Relaxed structures: R-3m Ti5Al2C3(0001) on Im-3m W(100)

6 cells of Ti5Al2C3(0001) on 5 of W(100), with [1-210] along [001]; the film is strained by +3.2% and −0.7% in the plane and −0.6% along its normal. The learned potential PET-MAD placed the film on the substrate, for up to three pairs of terminations. DFT then relaxed up to 6 Å on each side of the interface, with the rest of the substrate held and the rest of the film rigid, and the same atoms of each slab alone.

The interface (12 Al, 18 C, 30 Ti and 40 W atoms), relaxed in r2SCAN+rVV10:
100
Lattice="3.1589 0 0 0 15.7942 0 0 0 40.32" pbc="T T F"
W 1.586 1.579 6.753
W 1.586 4.738 6.753
W 1.586 7.897 6.753
W 1.586 11.056 6.753
W 1.586 14.214 6.753
W 0.002 0.001 8.148
W 0.002 3.159 8.148
W 0.002 6.318 8.148
W 0.002 9.477 8.148
W 0.002 12.636 8.148
W 1.58 1.579 9.799
W 1.58 4.738 9.799
W 1.58 7.897 9.799
W 1.58 11.056 9.799
W 1.58 14.215 9.799
W 0 0 11.342
W 0 3.159 11.342
W 0 6.318 11.342
W 0 9.477 11.342
W 0 12.635 11.342
W 1.579 1.568 12.942
W 1.579 4.734 12.919
W 1.579 7.901 12.919
W 1.581 11.066 12.938
W 1.582 14.215 12.96
W 3.158 3.161 14.48
W 0 6.316 14.462
W 0.001 9.473 14.478
W 0.009 12.643 14.527
W 0 15.785 14.531
W 1.608 1.621 16.106
W 1.552 4.754 16.054
W 1.599 7.873 16.06
W 1.573 11.018 16.096
W 1.581 14.209 16.18
W 3.077 0.167 17.595
W 0.028 3.299 17.598
W 0.018 6.295 17.576
W 3.084 9.327 17.58
W 0.131 12.464 17.611
Ti 2.193 2.223 19.821
Ti 0.791 4.929 19.803
Ti 2.218 7.638 19.772
Ti 0.764 10.316 19.844
Ti 2.235 12.888 19.936
Ti 0.741 15.441 19.972
C 0.677 3.162 20.929
C 2.316 5.83 20.921
C 0.681 8.491 20.932
C 2.286 0.54 21.02
C 2.308 11.12 20.988
C 0.686 13.725 21.038
Ti 0.692 1.45 22.244
Ti 2.292 4.07 22.193
Ti 0.703 6.71 22.184
Ti 2.289 9.339 22.213
Ti 0.703 11.967 22.271
Ti 2.281 14.601 22.292
C 2.282 2.329 23.535
C 0.703 4.957 23.518
C 2.286 7.585 23.521
C 0.704 10.212 23.535
C 2.284 12.849 23.552
C 0.701 15.489 23.554
Ti 2.283 0.559 24.599
Ti 0.704 3.192 24.599
Ti 2.283 5.824 24.599
Ti 0.704 8.456 24.599
Ti 2.283 11.089 24.599
Ti 0.704 13.721 24.599
Al 0.704 1.431 26.876
Al 2.284 4.063 26.876
Al 0.704 6.696 26.876
Al 2.284 9.328 26.876
Al 0.704 11.96 26.876
Al 2.284 14.593 26.876
Ti 2.288 0.563 29.116
Ti 0.708 3.196 29.116
Ti 2.288 5.828 29.116
Ti 0.708 8.46 29.116
Ti 2.288 11.093 29.116
Ti 0.708 13.725 29.116
C 2.288 2.32 30.251
C 0.709 4.952 30.251
C 2.288 7.584 30.251
C 0.709 10.217 30.251
C 2.288 12.849 30.251
C 0.709 15.481 30.251
Ti 0.709 1.447 31.399
Ti 2.288 4.079 31.399
Ti 0.709 6.712 31.399
Ti 2.288 9.344 31.399
Ti 0.709 11.976 31.399
Ti 2.288 14.609 31.399
Al 2.294 0.593 33.616
Al 0.714 3.225 33.616
Al 2.294 5.858 33.616
Al 0.714 8.49 33.616
Al 2.294 11.122 33.616
Al 0.714 13.755 33.616

The strained slab of R-3m Ti5Al2C3(0001) alone (12 Al, 18 C and 30 Ti atoms), relaxed in r2SCAN+rVV10:
60
Lattice="3.1589 0 0 0 15.7942 0 0 0 26.88" pbc="T T F"
Ti 2.292 2.325 6.59
Ti 0.712 4.958 6.59
Ti 2.292 7.59 6.59
Ti 0.712 10.222 6.59
Ti 2.292 12.855 6.59
Ti 0.712 15.487 6.59
C 2.292 0.557 7.588
C 0.712 3.19 7.588
C 2.292 5.822 7.588
C 0.712 8.454 7.588
C 2.291 11.087 7.588
C 0.712 13.719 7.588
Ti 0.712 1.436 8.917
Ti 2.292 4.069 8.917
Ti 0.712 6.701 8.917
Ti 2.292 9.333 8.917
Ti 0.712 11.966 8.917
Ti 2.292 14.598 8.917
C 2.292 2.316 10.192
C 0.712 4.948 10.191
C 2.292 7.58 10.191
C 0.712 10.213 10.191
C 2.292 12.845 10.191
C 0.712 15.477 10.191
Ti 2.291 0.552 11.254
Ti 0.712 3.184 11.254
Ti 2.291 5.817 11.254
Ti 0.712 8.449 11.254
Ti 2.291 11.081 11.254
Ti 0.712 13.714 11.254
Al 0.713 1.423 13.532
Al 2.292 4.056 13.532
Al 0.713 6.688 13.532
Al 2.292 9.321 13.532
Al 0.713 11.953 13.532
Al 2.292 14.585 13.532
Ti 2.296 0.556 15.772
Ti 0.717 3.188 15.772
Ti 2.296 5.821 15.772
Ti 0.717 8.453 15.772
Ti 2.296 11.085 15.772
Ti 0.717 13.718 15.772
C 2.297 2.312 16.906
C 0.718 4.944 16.906
C 2.297 7.577 16.906
C 0.718 10.209 16.906
C 2.297 12.842 16.906
C 0.718 15.474 16.906
Ti 0.717 1.44 18.055
Ti 2.297 4.072 18.055
Ti 0.717 6.704 18.055
Ti 2.297 9.337 18.055
Ti 0.717 11.969 18.055
Ti 2.297 14.601 18.055
Al 2.302 0.586 20.272
Al 0.723 3.218 20.272
Al 2.302 5.85 20.272
Al 0.723 8.483 20.272
Al 2.302 11.115 20.272
Al 0.723 13.747 20.272

The interface (12 Al, 18 C, 30 Ti and 40 W atoms), relaxed in r2SCAN+rVV10:
100
Lattice="3.1589 0 0 0 15.7942 0 0 0 40.32" pbc="T T F"
W 1.586 1.579 6.993
W 1.586 4.738 6.993
W 1.586 7.897 6.993
W 1.586 11.056 6.993
W 1.586 14.214 6.993
W 0.002 0.001 8.388
W 0.002 3.159 8.388
W 0.002 6.318 8.388
W 0.002 9.477 8.388
W 0.002 12.636 8.388
W 1.58 1.579 10.039
W 1.58 4.738 10.039
W 1.58 7.897 10.039
W 1.58 11.056 10.039
W 1.58 14.215 10.039
W 0 0 11.582
W 0 3.159 11.582
W 0 6.318 11.582
W 0 9.477 11.582
W 0 12.635 11.582
W 1.579 1.568 13.178
W 1.579 4.726 13.181
W 1.579 7.894 13.183
W 1.579 11.054 13.197
W 1.579 14.204 13.192
W 0 3.135 14.734
W 3.158 6.293 14.709
W 0 9.476 14.732
W 3.159 15.779 14.716
W 0 12.627 14.756
W 1.579 1.576 16.341
W 1.579 4.669 16.336
W 1.579 7.865 16.319
W 1.579 11.08 16.393
W 1.579 14.205 16.353
W 0 6.203 17.747
W 3.159 0.02 17.765
W 0 9.439 17.774
W 0 3.099 17.935
W 3.158 12.704 17.933
Al 1.579 1.419 19.427
Al 1.579 4.697 19.431
Al 1.579 14.463 19.412
Al 1.579 7.329 19.461
Al 1.579 11.149 19.501
Al 3.158 9.073 20.26
Ti 3.158 0.272 21.615
Ti 1.579 2.992 21.722
Ti 3.158 5.666 21.761
Ti 1.579 13.37 21.896
Ti 3.158 10.856 22.069
Ti 1.579 8.243 22.162
C 3.158 2.069 22.81
C 1.579 4.71 22.925
C 1.579 15.224 22.875
C 3.158 12.63 23.07
C 3.158 7.308 23.155
C 1.579 9.998 23.233
Ti 1.579 1.195 23.977
Ti 3.158 3.81 24.026
Ti 3.158 14.432 24.082
Ti 1.579 6.372 24.189
Ti 3.158 9.1 24.315
Ti 1.579 11.786 24.256
Al 3.158 0.367 26.424
Al 1.579 2.999 26.424
Al 3.158 5.632 26.424
Al 1.579 8.264 26.424
Al 3.158 10.896 26.424
Al 1.579 13.529 26.424
Ti 1.579 1.237 28.702
Ti 3.158 3.869 28.702
Ti 1.579 6.502 28.702
Ti 3.158 9.134 28.702
Ti 1.579 11.767 28.702
Ti 3.158 14.399 28.702
C 0.001 2.108 29.761
C 1.58 4.741 29.761
C 0.001 7.373 29.761
C 1.58 10.006 29.761
C 0.001 12.638 29.761
C 1.58 15.27 29.761
Ti 3.158 0.351 31.031
Ti 1.578 2.983 31.031
Ti 3.158 5.616 31.031
Ti 1.578 8.248 31.031
Ti 3.158 10.881 31.031
Ti 1.578 13.513 31.031
C 1.577 1.225 32.351
C 3.157 3.858 32.351
C 1.577 6.49 32.351
C 3.157 9.122 32.351
C 1.577 11.755 32.351
C 3.157 14.387 32.351
Ti 3.156 2.09 33.352
Ti 1.577 4.722 33.352
Ti 3.156 7.355 33.352
Ti 1.577 9.987 33.352
Ti 3.156 12.62 33.352
Ti 1.577 15.252 33.352

The strained slab of R-3m Ti5Al2C3(0001) alone (12 Al, 18 C and 30 Ti atoms), relaxed in r2SCAN+rVV10:
60
Lattice="3.1589 0 0 0 15.7942 0 0 0 26.88" pbc="T T F"
Al 1.579 1.097 6.611
Al 0 3.729 6.611
Al 1.579 6.361 6.611
Al 0 8.993 6.611
Al 1.579 11.626 6.611
Al 0 14.258 6.611
Ti 3.158 0.241 8.81
Ti 1.578 2.873 8.81
Ti 3.158 5.505 8.81
Ti 1.578 8.138 8.81
Ti 3.158 10.77 8.81
Ti 1.578 13.403 8.81
C 3.158 1.997 9.962
C 1.578 4.629 9.962
C 3.158 7.262 9.962
C 1.578 9.894 9.962
C 3.158 12.526 9.962
C 1.578 15.159 9.962
Ti 1.578 1.123 11.088
Ti 3.158 3.755 11.088
Ti 1.578 6.388 11.088
Ti 3.158 9.02 11.088
Ti 1.578 11.653 11.088
Ti 3.158 14.285 11.088
Al 3.157 0.27 13.347
Al 1.577 2.902 13.347
Al 3.157 5.535 13.347
Al 1.577 8.167 13.347
Al 3.157 10.8 13.347
Al 1.577 13.432 13.347
Ti 1.577 1.14 15.625
Ti 3.157 3.773 15.625
Ti 1.577 6.405 15.625
Ti 3.157 9.037 15.625
Ti 1.577 11.67 15.625
Ti 3.157 14.302 15.625
C 3.158 2.011 16.684
C 1.579 4.644 16.684
C 3.158 7.276 16.684
C 1.579 9.909 16.684
C 3.158 12.541 16.684
C 1.579 15.173 16.684
Ti 3.156 0.254 17.954
Ti 1.577 2.886 17.954
Ti 3.156 5.519 17.954
Ti 1.577 8.151 17.954
Ti 3.156 10.784 17.954
Ti 1.577 13.416 17.954
C 1.576 1.128 19.274
C 3.156 3.761 19.274
C 1.576 6.393 19.274
C 3.156 9.025 19.274
C 1.576 11.658 19.274
C 3.156 14.29 19.274
Ti 3.155 1.993 20.274
Ti 1.576 4.626 20.274
Ti 3.155 7.258 20.274
Ti 1.576 9.89 20.274
Ti 3.155 12.523 20.274
Ti 1.576 15.155 20.274

The interface (12 Al, 18 C, 30 Ti and 40 W atoms), relaxed in r2SCAN+rVV10:
100
Lattice="3.1589 0 0 0 15.7942 0 0 0 40.32" pbc="T T F"
W 1.586 1.579 6.964
W 1.586 4.738 6.964
W 1.586 7.897 6.964
W 1.586 11.056 6.964
W 1.586 14.214 6.964
W 0.002 0.001 8.359
W 0.002 3.159 8.359
W 0.002 6.318 8.359
W 0.002 9.477 8.359
W 0.002 12.636 8.359
W 1.58 1.579 10.01
W 1.58 4.738 10.01
W 1.58 7.897 10.01
W 1.58 11.056 10.01
W 1.58 14.215 10.01
W 0 0 11.553
W 0 3.159 11.553
W 0 6.318 11.553
W 0 9.477 11.553
W 0 12.635 11.553
W 1.579 11.069 13.149
W 1.579 1.583 13.166
W 1.579 4.745 13.154
W 1.579 7.912 13.151
W 1.579 14.224 13.163
W 0 0.006 14.724
W 0 3.164 14.698
W 0 6.35 14.681
W 0 9.507 14.706
W 0 12.651 14.691
W 1.58 4.781 16.29
W 1.58 7.977 16.307
W 1.58 11.067 16.316
W 1.58 14.218 16.326
W 1.58 1.553 16.352
W 0.002 3.196 17.722
W 0.001 6.461 17.723
W 0.001 12.61 17.76
W 0.001 9.548 17.908
W 0.001 15.719 17.888
Al 1.581 1.489 19.443
Al 1.581 5.307 19.411
Al 1.581 7.966 19.446
Al 1.58 13.987 19.402
Al 1.581 11.209 19.453
Al 0.002 3.56 20.204
Ti 0.003 12.371 21.72
Ti 0.003 7.04 21.812
Ti 1.583 9.666 21.826
Ti 1.583 15.019 21.922
Ti 0.003 1.789 22.021
Ti 1.582 4.417 22.104
C 1.583 7.932 22.929
C 0.003 10.58 22.853
C 1.583 13.21 22.894
C 0.004 0.02 22.987
C 0.003 5.343 23.033
C 1.583 2.646 23.09
Ti 0.004 8.819 24.216
Ti 1.583 11.458 24.184
Ti 0.004 14.054 24.233
Ti 1.583 0.9 24.299
Ti 0.003 3.547 24.328
Ti 1.583 6.228 24.261
C 0.004 1.799 25.542
C 1.583 4.431 25.542
C 0.004 7.063 25.542
C 1.583 9.696 25.542
C 0.004 12.328 25.542
C 1.583 14.961 25.542
Ti 0.003 0.037 26.606
Ti 1.582 2.669 26.606
Ti 0.003 5.301 26.606
Ti 1.582 7.934 26.606
Ti 0.003 10.566 26.606
Ti 1.582 13.199 26.606
Al 1.583 0.908 28.884
Al 0.003 3.541 28.884
Al 1.583 6.173 28.884
Al 0.003 8.806 28.884
Al 1.583 11.438 28.884
Al 0.003 14.07 28.884
Ti 0.005 0.042 31.131
Ti 1.585 2.674 31.131
Ti 0.005 5.307 31.131
Ti 1.585 7.939 31.131
Ti 0.005 10.571 31.131
Ti 1.585 13.204 31.131
C 0.005 1.801 32.272
C 1.584 4.433 32.272
C 0.005 7.066 32.272
C 1.584 9.698 32.272
C 0.005 12.331 32.272
C 1.584 14.963 32.272
Ti 1.583 0.928 33.39
Ti 0.004 3.56 33.39
Ti 1.583 6.192 33.39
Ti 0.004 8.825 33.39
Ti 1.583 11.457 33.39
Ti 0.004 14.089 33.39

The strained slab of R-3m Ti5Al2C3(0001) alone (12 Al, 18 C and 30 Ti atoms), relaxed in r2SCAN+rVV10:
60
Lattice="3.1589 0 0 0 15.7942 0 0 0 26.88" pbc="T T F"
Al 1.588 1.023 6.584
Al 0.008 3.655 6.584
Al 1.587 6.288 6.584
Al 0.008 8.92 6.584
Al 1.588 11.552 6.584
Al 0.008 14.185 6.584
Ti 0.007 1.877 8.802
Ti 1.587 4.509 8.802
Ti 0.007 7.142 8.802
Ti 1.587 9.774 8.802
Ti 0.007 12.406 8.802
Ti 1.587 15.039 8.802
C 0.007 0.116 9.882
C 1.587 2.749 9.882
C 0.007 5.381 9.882
C 1.587 8.013 9.882
C 0.007 10.646 9.882
C 1.587 13.278 9.882
Ti 1.587 0.994 11.158
Ti 0.007 3.627 11.158
Ti 1.587 6.259 11.158
Ti 0.007 8.891 11.158
Ti 1.587 11.524 11.158
Ti 0.007 14.156 11.158
C 0.007 1.875 12.45
C 1.587 4.507 12.45
C 0.007 7.14 12.45
C 1.587 9.772 12.45
C 0.007 12.405 12.45
C 1.587 15.037 12.45
Ti 0.006 0.113 13.514
Ti 1.586 2.745 13.514
Ti 0.006 5.378 13.514
Ti 1.586 8.01 13.514
Ti 0.006 10.643 13.514
Ti 1.586 13.275 13.514
Al 1.586 0.985 15.792
Al 0.007 3.617 15.792
Al 1.586 6.25 15.792
Al 0.007 8.882 15.792
Al 1.586 11.514 15.792
Al 0.007 14.147 15.792
Ti 0.009 0.118 18.039
Ti 1.588 2.751 18.039
Ti 0.009 5.383 18.039
Ti 1.588 8.015 18.039
Ti 0.009 10.648 18.039
Ti 1.588 13.28 18.039
C 0.009 1.877 19.18
C 1.588 4.51 19.18
C 0.009 7.142 19.18
C 1.588 9.775 19.18
C 0.009 12.407 19.18
C 1.588 15.039 19.18
Ti 1.587 1.004 20.298
Ti 0.007 3.636 20.298
Ti 1.587 6.269 20.298
Ti 0.007 8.901 20.298
Ti 1.587 11.533 20.298
Ti 0.007 14.166 20.298
